Relaxed structures: P-3m1 MgBr2(0001) on P63/mmc TlInS2(0001)

2 cells of MgBr2(0001) on 2 of TlInS2(0001), with [11-20] along [2-1-10]; the film is strained by +0.5% and +0.5% in the plane and +0.2% along its normal. The learned potential PET-MAD placed the film on the substrate, for up to three pairs of terminations. DFT then relaxed up to 6 Å on each side of the interface, with the rest of the substrate held and the rest of the film rigid, and the same atoms of each slab alone.

The interface (12 Br, 6 In, 6 Mg, 12 S and 6 Tl atoms), relaxed in r2SCAN+rVV10:
42
Lattice="-1.9211 3.3274 0 -5.7632 -3.3274 0 0 0 53.76" pbc="T T F"
Tl -3.81 -2.198 6.825
S -5.748 -1.098 8.763
S -1.937 -1.115 8.8
In -3.823 0.012 10.221
In -0.019 -0.008 10.222
S -3.865 -2.229 11.661
S -1.905 1.121 11.666
Tl -5.763 -1.109 13.938
Tl -1.921 -1.109 13.938
S -3.842 -2.218 16.211
S -1.921 1.109 16.211
In -3.842 0 17.655
In 0 0 17.655
S -5.763 -1.109 19.099
S -1.921 -1.109 19.099
Tl -3.842 -2.218 21.372
Tl -1.921 1.109 21.372
S -5.748 -1.097 23.637
S -1.933 -1.114 23.627
In -3.825 0.012 25.064
In -0.016 -0.005 25.087
S -3.848 -2.219 26.537
S -1.915 1.117 26.503
Tl -5.796 -1.124 28.419
Br -3.88 -2.239 31.575
Br -1.979 1.077 31.556
Mg -3.887 -0.025 33.074
Mg -0.052 -0.029 33.053
Br -5.817 -1.14 34.548
Br -1.965 -1.134 34.559
Br -5.814 1.079 37.77
Br -1.972 1.079 37.77
Mg -3.892 -0.029 39.262
Mg -0.049 -0.029 39.262
Br -5.812 -1.139 40.754
Br -3.891 2.189 40.754
Br -3.89 -2.246 43.976
Br -1.969 1.081 43.976
Mg -3.891 -0.024 45.467
Mg -0.049 -0.024 45.467
Br -5.811 -1.136 46.966
Br -1.969 -1.136 46.966

The strained slab of P-3m1 MgBr2(0001) alone (12 Br and 6 Mg atoms), relaxed in r2SCAN+rVV10:
18
Lattice="-1.9211 3.3274 0 -5.7632 -3.3274 0 0 0 28.8" pbc="T T F"
Br -5.808 1.073 6.697
Br -1.968 1.075 6.698
Mg -3.889 -0.035 8.196
Mg -1.969 3.295 8.195
Br -5.81 -1.143 9.686
Br -3.887 2.182 9.686
Br -5.812 1.075 12.907
Br -1.97 1.075 12.907
Mg -3.889 -0.033 14.399
Mg -1.968 3.295 14.399
Br -5.81 -1.143 15.892
Br -3.889 2.185 15.892
Br -5.809 1.078 19.113
Br -1.967 1.078 19.113
Mg -3.889 -0.028 20.604
Mg -1.968 3.299 20.604
Br -5.809 -1.14 22.103
Br -3.888 2.187 22.103
